Relaxed structures: amorphous Ge20Si14Se42Te24

A learned potential made each cell by melting and quenching, and DFT then relaxed it at 0 K.

A cell of the glass, with its volume free (20 Ge, 42 Se, 14 Si and 24 Te atoms), relaxed in r2SCAN+rVV10:
100
Lattice="14.6279 0 0 0 14.6279 0 0 0 14.6279" pbc="T T T"
Se 6.205 8.721 0.19
Se 13.401 3.762 0.421
Ge 10.656 14.123 0.441
Si 4.721 10.465 0.5
Se 2.561 9.873 0.552
Se 6.087 1.462 0.654
Te 13.203 14.139 0.804
Te 9.413 5.182 0.885
Te 2.347 1.145 1.302
Se 9.232 9.777 1.622
Ge 9.08 2.504 1.736
Si 7.029 9.506 2.176
Te 8.981 13.895 2.441
Se 1.254 7.353 2.496
Se 5.541 11.239 2.507
Se 3.149 3.17 2.618
Si 12.821 4.071 2.639
Se 12.719 10.208 2.58
Ge 5.452 2.602 2.674
Se 12.2 6.269 2.981
Ge 4.894 6.258 3.134
Se 6.706 4.5 3.229
Te 11.211 2.391 3.436
Ge 10.544 10.157 3.605
Si 14.332 6.338 3.816
Se 0.064 4.072 3.983
Se 6.028 0.78 4.12
Ge 9.215 6.697 4.068
Se 1.354 10.9 4.123
Te 6.773 8.024 4.196
Si 13.759 11.285 4.304
Te 13.643 13.836 4.26
Si 1.439 8.622 4.391
Ge 9.839 12.398 4.408
Se 10.326 8.536 5.296
Se 3.461 8.657 5.391
Te 7.502 12.074 5.475
Se 14.408 7.675 5.662
Te 4.049 6.192 5.82
Se 2.75 1.582 5.885
Ge 11.774 13.05 5.918
Si 5.013 1.379 6.065
Se 12.748 10.872 6.308
Te 8.983 1.252 6.603
Te 8.563 5.934 6.646
Ge 14.231 0.687 6.861
Se 5.486 3.433 6.972
Te 12.141 3.819 7.053
Ge 7.852 3.451 7.236
Te 1.61 4.672 7.432
Te 5.199 14.133 7.732
Te 8.957 11.593 7.798
Se 1.157 13.621 7.794
Si 2.849 0.458 7.923
Se 12.13 14.277 7.931
Se 5.413 9.585 8.223
Ge 10.597 5.649 8.523
Ge 10.73 1.872 8.559
Te 14.235 3.134 8.813
Se 2.072 8.389 9.16
Ge 7.461 10.067 9.344
Ge 2.312 6.006 9.548
Te 8.759 3.911 9.637
Si 4.253 8.309 9.727
Se 2.659 1.818 9.762
Se 0.026 11.537 9.831
Se 4.701 6.087 9.886
Te 8.25 7.742 10.246
Se 3.527 12.287 10.243
Se 10.854 11.319 10.293
Se 12.911 8.165 10.424
Se 9.122 14.592 10.667
Ge 12.99 10.477 11.026
Se 7.153 11.476 11.255
Te 6.17 1.828 11.514
Si 10.675 13.22 11.55
Ge 3.611 0.344 11.558
Te 0.974 5.232 11.634
Se 12.621 14.384 11.585
Si 4.956 11.309 11.702
Ge 1.632 11.437 11.716
Se 11.534 5.108 11.901
Se 4.466 9.042 11.963
Si 11.661 7.406 12.149
Te 9.456 8.498 12.597
Ge 7.944 0.055 12.869
Ge 1.94 8.843 12.948
Se 1.285 13.623 12.999
Te 8.085 4.687 13.06
Si 13.724 13.19 13.185
Se 13.365 10.891 13.343
Te 2.665 2.405 13.482
Si 5.222 2.78 13.635
Se 9.981 12.386 13.578
Te 2.51 6.239 13.667
Se 4.946 12.312 13.75
Se 5.624 5.037 13.752
Se 9.903 1.552 14.076
Se 12.579 7.584 14.25
Ge 11.807 5.32 14.278

A cell of the glass, with its volume free (20 Ge, 42 Se, 14 Si and 24 Te atoms), relaxed in r2SCAN+rVV10:
100
Lattice="14.5174 0 0 0 14.5174 0 0 0 14.5174" pbc="T T T"
Se 3.664 7.195 0.135
Se 10.009 7.066 0.456
Te 10.233 12.612 0.459
Ge 7.351 3.145 0.619
Ge 1.039 14.414 0.553
Te 3.169 3.414 0.743
Se 13.994 12.592 0.652
Se 3.484 13.658 1.06
Te 13.977 7.219 1.45
Se 12.124 1.254 1.596
Ge 2.811 11.407 1.788
Si 12.177 13.485 1.783
Te 5.437 2.263 2.048
Se 9.173 3.738 2.035
Ge 10.368 8.221 2.462
Se 1.255 1.03 2.631
Se 6.677 6.587 2.639
Te 12.693 9.373 2.625
Ge 9.365 12.061 2.837
Te 8.27 9.746 3.009
Se 4.516 10.292 3.025
Se 7.684 13.759 3.006
Si 13.669 1.763 3.186
Si 8.454 5.372 3.45
Se 13.696 3.993 3.633
Se 1.231 11.59 3.563
Se 10.313 6.493 4.119
Te 11.584 12.579 4.103
Si 2.785 10.21 4.516
Se 1.778 8.188 4.582
Si 5.835 5.979 4.685
Te 3.635 4.783 4.754
Se 4.732 13.941 4.809
Se 13.123 0.89 5.22
Si 7.004 13.749 5.177
Se 7.524 4.645 5.431
Si 13.419 3.095 5.751
Si 3.223 6.985 5.91
Se 5.345 7.881 5.899
Se 7.811 0.994 6.377
Se 13.212 6.841 6.367
Se 10.641 9.66 6.415
Se 7.741 12 6.457
Se 3.57 10.858 6.633
Te 14.134 10.89 6.568
Se 1.64 14.077 6.579
Si 3.769 13.281 6.747
Se 0.903 3.41 6.88
Se 11.576 3.629 6.873
Si 12.665 8.914 7.098
Te 9.203 7.723 7.592
Si 8.576 13.783 7.66
Se 10.848 13.749 7.836
Si 1.324 1.424 7.939
Te 2.041 6.96 8.136
Ge 1.582 10.054 8.145
Ge 11.899 5.757 8.183
Te 5.452 4.86 8.561
Se 5.024 13.46 8.583
Te 13.684 0.774 9.086
Se 2.932 2.03 9.367
Se 12.753 8.835 9.42
Te 7.774 5.762 9.741
Ge 10.425 8.621 9.704
Ge 4.308 6.915 9.792
Ge 2.076 12.001 9.847
Se 7.991 14.023 9.876
Ge 10.276 0.2 9.951
Te 10.194 2.829 10.029
Te 7.029 10.167 10.142
Ge 3.358 14.297 10.23
Te 13.831 4.896 10.29
Se 9.536 10.679 10.445
Se 3.591 10.216 10.781
Ge 12.643 2.665 11.399
Ge 14.113 14.069 11.37
Se 0.325 11.848 11.495
Se 10.256 7.013 11.564
Te 6.829 7.861 11.602
Se 3.404 5.187 11.77
Te 4.957 0.68 12.147
Se 0.959 8.109 12.103
Te 11.595 13.935 12.077
Ge 12.451 6.018 12.213
Ge 9.216 3.75 12.436
Te 0.858 1.332 12.894
Ge 3.818 10.76 13.045
Se 12.276 9.81 13.139
Si 2.012 6.433 13.187
Ge 9.921 8.968 13.351
Ge 13.479 7.857 13.489
Ge 4.691 13.047 13.472
Se 8.481 1.696 13.646
Te 11.694 3.994 13.677
Se 6.689 5.073 13.771
Te 7.07 12.121 13.815
Si 4.443 5.157 13.921
Se 0.708 4.938 14.173
Te 5.901 9.633 14.217
Se 1.938 10.264 14.423

A cell of the glass, with its volume free (20 Ge, 42 Se, 14 Si and 24 Te atoms), relaxed in r2SCAN+rVV10:
100
Lattice="14.7662 0 0 0 14.7662 0 0 0 14.7662" pbc="T T T"
Te 5.215 6.205 0.157
Te 7.706 8.527 0.265
Si 8.899 6.284 0.431
Ge 1.645 9.927 0.514
Te 12.828 13.185 0.487
Se 3.792 0.482 0.617
Se 11.146 6.122 0.666
Se 8.834 12.249 0.728
Ge 9.637 10.036 1.038
Se 3.156 8.279 1.102
Se 2.138 12.222 1.081
Ge 4.06 2.805 1.183
Te 1.74 3.962 1.468
Se 5.511 11.176 1.725
Te 14.152 9.374 1.99
Se 7.938 5.09 2.188
Se 7.147 14.74 2.186
Si 7.291 12.477 2.367
Se 0.371 0.595 2.481
Si 4.925 0.362 2.577
Si 3.633 11.929 2.808
Ge 13.871 13.384 2.829
Se 10.709 9.659 3.145
Se 4.909 2.465 3.436
Te 13.616 5.003 3.822
Ge 0.101 11.248 3.761
Ge 1.417 4.467 3.999
Se 6.992 8.488 4.049
Si 7.942 6.391 4.065
Se 3.979 13.75 4.119
Se 10.582 2.607 4.29
Se 12.041 13.802 4.379
Ge 8.806 9.958 4.547
Te 2.476 10.444 4.48
Se 7.979 12.186 4.517
Ge 0.049 1.232 4.738
Ge 12.892 2.785 4.941
Se 10.056 6.415 4.917
Te 2.382 6.511 5.2
Se 6.225 5.434 5.258
Te 7.378 1.381 5.458
Se 1.728 2.696 5.557
Se 13.582 10.688 5.714
Si 13.14 12.905 6.164
Si 10.401 2.443 6.537
Te 0.542 14.145 6.458
Ge 6.925 3.664 6.647
Ge 0.275 5.928 6.838
Se 9.673 9.882 6.808
Se 9.173 0.627 7.146
Se 5.828 10.261 7.124
Se 12.492 2.686 7.329
Ge 9.66 6.387 7.252
Se 9.077 4.017 7.802
Si 7.766 9.424 8.013
Se 11.718 13.006 7.956
Ge 12.744 8.815 8.052
Te 4.102 6.323 8.344
Te 4.98 3.668 8.391
Se 7.683 7.168 8.35
Te 0.581 8.12 8.426
Te 11.797 6.377 8.638
Se 6.632 13.634 8.631
Si 5.943 11.486 9.052
Te 3.83 0.648 9.211
Se 0.503 12.244 9.204
Te 1.489 5.279 9.391
Si 13.023 12.175 9.686
Se 14.744 1.323 9.949
Se 3.805 11.469 9.855
Ge 2.085 2.488 10.1
Se 7.697 10.41 10.082
Te 12.224 9.953 10.431
Se 13.773 4.494 10.698
Si 0.347 13.997 10.724
Se 11.006 2.29 10.786
Te 5.232 7.191 10.775
Si 7.149 14.239 10.806
Si 3.821 13.535 10.922
Se 7.32 1.735 10.969
Se 9.239 13.611 11.433
Se 13.024 13.521 11.541
Si 9.379 1.117 11.824
Ge 13.092 6.688 11.9
Te 2.947 8.178 11.89
Se 5.642 13.411 12.319
Se 2.011 13.795 12.299
Te 2.525 3.29 12.642
Ge 0.011 3.9 12.823
Te 8.519 5.335 12.877
Te 0.494 10.121 12.943
Ge 11.518 2.923 13.083
Ge 11.177 5.41 13.099
Te 11.095 9.711 13.705
Se 13.637 2.042 13.76
Se 9.83 1.494 14.029
Se 14.286 5.907 13.981
Ge 2.702 6.508 14.027
Te 5.826 3.595 14.258
Ge 13.275 10.719 14.603

A cell of the glass, with its volume free (20 Ge, 42 Se, 14 Si and 24 Te atoms), relaxed in r2SCAN+rVV10:
100
Lattice="14.8172 0 0 0 14.8172 0 0 0 14.8172" pbc="T T T"
Te 4.15 3.372 0
Te 12.608 13.365 0.06
Te 0.534 0.295 0.346
Si 10.695 3.868 0.375
Te 0.556 10.567 0.413
Ge 6.258 14.736 0.831
Se 12.277 2.576 1.303
Se 3.689 6.96 1.281
Si 5.965 7.228 1.337
Ge 7.667 3.393 1.357
Se 6.522 9.441 1.367
Se 13.213 6.828 1.915
Si 12.033 8.759 1.898
Te 8.711 0.847 2.002
Se 9.454 11.738 2.238
Se 5.926 12.713 2.227
Se 9.692 4.758 2.278
Ge 11.688 12.53 2.356
Te 13.499 10.62 2.912
Ge 10.861 2.772 3.439
Se 6.811 6.609 3.389
Se 10.342 8.279 3.361
Te 0.465 3.331 3.458
Se 2.406 13.381 3.527
Si 3.39 7.133 3.576
Si 6.351 8.857 3.563
Si 4.675 13.666 3.832
Se 5.2 1.072 3.995
Se 1.183 7.317 4.04
Si 9.586 10.34 4.033
Se 11.906 14.309 3.963
Ge 7.58 0.757 4.318
Se 4.264 9.04 4.473
Se 3.833 5.124 4.579
Si 1.551 5.166 4.779
Se 7.549 10.069 5.028
Se 12.01 4.589 5.178
Se 8.035 13.452 5.307
Si 13.988 3.492 5.599
Ge 10.395 13.455 5.608
Se 8.376 2.454 5.729
Si 2.619 12.666 5.692
Se 10.858 11.108 5.777
Se 4.885 12.661 5.889
Se 13.652 1.415 6.422
Se 1.803 10.653 6.416
Te 9.327 7.163 6.603
Se 13.086 8.129 6.572
Se 0.602 4.822 6.833
Se 1.48 14.091 7.067
Ge 10.537 4.11 7.304
Ge 7.93 0.944 7.736
Te 6.042 5.146 7.685
Ge 11.876 2.006 7.945
Si 0.87 12.083 7.937
Si 11.44 7.331 7.991
Te 10.573 14.483 8.032
Se 13.431 11.742 8.079
Si 13.42 9.454 8.409
Ge 7.54 7.081 8.519
Se 6.209 9.056 8.554
Se 11.908 5.361 8.981
Se 4.777 1.766 9.198
Te 8.697 2.854 9.446
Te 0.719 8.594 9.487
Se 11.492 9.002 9.565
Ge 5.019 4.079 9.826
Se 1.81 12.251 10.011
Te 12.825 2.279 10.428
Se 8.549 11.545 10.52
Te 2.696 4.962 10.631
Ge 7.329 9.492 10.596
Te 8.597 7.242 10.878
Se 4.96 13.323 11.004
Si 0.799 10.529 11.138
Ge 5.599 0.8 11.236
Te 13.19 14.458 11.199
Te 8.25 0.81 11.304
Te 1.605 1.605 11.667
Se 6.518 4.072 11.667
Te 13.22 11.176 11.703
Ge 6.801 12.202 12.01
Te 3.756 6.987 12.104
Se 5.848 10.039 12.374
Ge 0.951 13.935 12.701
Se 14.145 7.57 12.787
Te 10.807 14.13 12.815
Ge 3.882 1.503 13.035
Se 2.078 10.241 12.973
Ge 5.213 5.203 13.291
Ge 14.493 2.421 13.534
Se 11.429 5.286 13.585
Ge 13.462 9.601 13.743
Se 8.948 2.973 14.071
Te 7.977 13.236 14.062
Se 7.049 6.239 14.44
Te 0.837 4.606 14.528
Ge 13.496 6.033 14.47
Se 11.283 9.463 14.694
Te 3.293 14.375 14.695

A cell of the glass, with its volume free (20 Ge, 42 Se, 14 Si and 24 Te atoms), relaxed in r2SCAN+rVV10:
100
Lattice="14.7581 0 0 0 14.7581 0 0 0 14.7581" pbc="T T T"
Ge 9.015 14.594 0.38
Te 1.514 12.808 0.519
Se 10.924 10.183 0.629
Te 3.807 11.052 0.766
Te 12.115 14.146 0.837
Se 5.398 7.755 0.997
Te 3.644 4.283 1.343
Ge 0.615 6.594 1.351
Se 0.496 1.941 1.627
Ge 9.848 7.87 1.816
Se 13.56 8.08 1.919
Ge 12.633 11.669 1.893
Ge 12.109 2.634 2.146
Ge 1.195 4.198 2.133
Se 7.502 12.773 2.129
Te 9.284 2.031 2.256
Te 4.06 0.346 2.387
Se 8.15 5.47 2.367
Si 3.998 6.578 2.372
Si 6.815 7.314 2.76
Se 2.073 7.639 2.934
Te 0.63 12.687 3.019
Se 8.146 9.017 3.298
Se 12.377 4.849 3.433
Te 4.057 10.912 3.427
Ge 5.448 13.131 3.396
Se 11.334 12.855 3.687
Ge 9.009 13.067 3.969
Se 5.244 6.634 4.292
Ge 8.873 0.695 4.425
Te 12.9 1.24 4.433
Te 2.265 14.666 4.359
Se 11.854 9.276 4.552
Se 5.673 2.895 4.702
Te 1.388 4.067 4.704
Ge 13.62 3.722 5.054
Si 6.784 1.07 5.522
Se 5.755 13.784 5.734
Se 0.59 10.345 5.819
Ge 10.694 1.452 5.912
Te 8.19 11.647 5.983
Ge 10.309 10.185 6.169
Se 10.179 3.744 6.284
Si 13.184 9.765 6.348
Si 6.135 3.611 6.831
Se 7.387 5.5 7.138
Se 13.66 4.102 7.431
Se 9.57 8.291 7.434
Se 12 11.388 7.409
Se 0.358 13.894 7.395
Se 4.428 8.066 7.543
Se 13.465 7.848 7.589
Se 7.139 1.724 7.68
Ge 1.058 11.612 7.77
Se 4.213 4.289 7.885
Se 3.45 11.66 8.014
Te 11.607 0.313 8.097
Si 11.5 4.025 8.133
Si 5.49 6.16 8.225
Si 11.419 7.783 8.628
Se 6.651 10.286 9.197
Te 3.621 0.896 9.279
Si 1.309 14.72 9.279
Se 10.931 5.746 9.543
Si 5.091 8.683 9.646
Te 8.553 13.364 9.563
Te 10.911 2.277 9.852
Te 14.438 10.984 9.902
Se 0.054 1.602 10.219
Si 3.518 11.501 10.303
Se 5.962 6.719 10.405
Se 11.422 9.184 10.446
Se 14.726 6.912 10.654
Te 6.705 2.526 10.945
Si 7.057 11.834 10.86
Ge 2.252 2.25 11.043
Se 3.396 9.34 11.044
Te 2.904 4.742 11.145
Te 1.391 12.75 11.159
Se 5.003 12.761 11.469
Ge 10.163 12.768 11.73
Ge 13.102 8.178 11.808
Ge 7.287 0.071 11.992
Ge 0.866 5.647 12.48
Se 9.69 0.395 12.698
Se 8.257 11.385 12.702
Se 2.539 1.28 13.203
Te 13.841 3.931 13.21
Se 13.938 9.937 13.207
Te 13.429 14.7 13.216
Si 7.189 3.096 13.299
Se 12.04 6.948 13.535
Te 9.612 3.795 13.748
Se 6.087 5.029 13.802
Ge 0.339 1.796 14
Se 1.695 7.196 14.076
Se 8.605 7.959 14.354
Te 6.47 1.069 14.632
Ge 8.155 5.724 14.723
Si 12.641 8.802 14.729

A cell of the glass, with its volume free (20 Ge, 42 Se, 14 Si and 24 Te atoms), relaxed in r2SCAN+rVV10:
100
Lattice="14.8136 0 0 0 14.8136 0 0 0 14.8136" pbc="T T T"
Si 6.245 6.242 0.445
Se 6.249 12.424 0.45
Se 12.246 5.381 0.703
Si 14.358 6.179 0.822
Si 6.206 14.702 0.759
Te 1.583 11.114 1.001
Te 10.58 1.983 1.354
Se 2.928 7.321 1.49
Te 12.377 9.576 1.475
Te 12.595 13.505 1.587
Se 14.44 2.396 1.832
Ge 12.394 3.57 2.213
Ge 14.1 11.398 2.187
Se 3.047 3.595 2.648
Se 6.129 5.949 2.734
Te 8.069 9.386 2.739
Si 13.911 0.469 2.891
Si 3.88 5.716 2.889
Te 5.838 0.969 3.002
Se 0.002 6.767 2.996
Se 1.266 14.586 3.028
Ge 10.592 9.493 3.385
Se 9.317 13.836 3.363
Si 10.521 0.945 3.641
Se 10.588 7.197 3.964
Te 6.946 11.491 4.184
Ge 12.797 6.413 4.303
Si 7.814 0.344 4.456
Se 12.152 4.133 4.489
Se 12.55 0.682 4.735
Te 14.627 11.005 4.685
Si 2.625 3.904 4.883
Ge 1.264 13.149 4.903
Se 3.257 6.102 5.036
Se 9.164 2.099 5.062
Se 10.936 11.013 5.161
Se 3.596 12.787 5.154
Se 0.566 3.66 5.715
Ge 8.703 11.055 6.034
Te 3.883 2.111 6.182
Se 4.148 9.049 6.308
Se 13.75 6.976 6.437
Te 6.669 14.136 6.468
Se 0.447 14.637 6.545
Ge 3.555 11.236 6.972
Se 5.897 5.13 7.212
Se 8.194 9.001 7.155
Te 11.99 8.585 7.418
Te 8.944 13.11 7.614
Ge 1.555 2.431 7.655
Ge 5.945 9.398 7.851
Se 1.363 11.274 7.933
Si 1.319 13.566 8.352
Ge 5.057 3.214 8.537
Se 5.248 11.559 8.612
Se 8.405 2.147 8.905
Se 9.075 5.892 8.915
Se 3.363 14.312 8.943
Si 6.763 6.031 9.073
Te 2.68 4.608 9.165
Te 13.098 4.104 9.436
Se 5.757 7.976 9.754
Ge 12.38 8.598 9.994
Te 11.584 11.17 9.954
Te 14.399 14.118 10.042
Si 8.495 4.025 10.097
Te 0.123 8.188 10.124
Se 11.115 0.389 10.787
Se 6.444 4.708 10.933
Ge 0.018 11.576 10.881
Ge 11.79 2.604 11.132
Ge 8.726 1.081 11.23
Te 7.469 12.764 11.33
Ge 2.489 14.585 11.3
Te 2.12 3.095 11.408
Te 8.802 8.483 11.458
Ge 14.599 4.247 11.607
Ge 9.53 11.05 11.625
Te 5.15 0.395 11.935
Se 9.735 3.616 12.009
Se 2.401 11.972 12.091
Ge 0.396 6.674 12.231
Te 11.31 7.63 12.176
Se 2.746 7.064 12.476
Se 13.26 2.804 12.996
Se 13.669 11.796 13.163
Ge 13.11 14.28 13.666
Si 0.982 12.485 13.799
Si 7.931 13.023 13.826
Se 14.259 7.881 14.099
Te 10.025 11.677 14.127
Se 0.714 14.713 14.07
Se 8.138 0.413 14.442
Se 4.77 4.67 14.364
Ge 8.428 8.278 14.421
Te 4.186 0.867 14.476
Si 2.907 5.963 14.458
Se 5.938 8.352 14.493
Se 1.027 4.624 14.714
Se 8.377 5.784 14.725
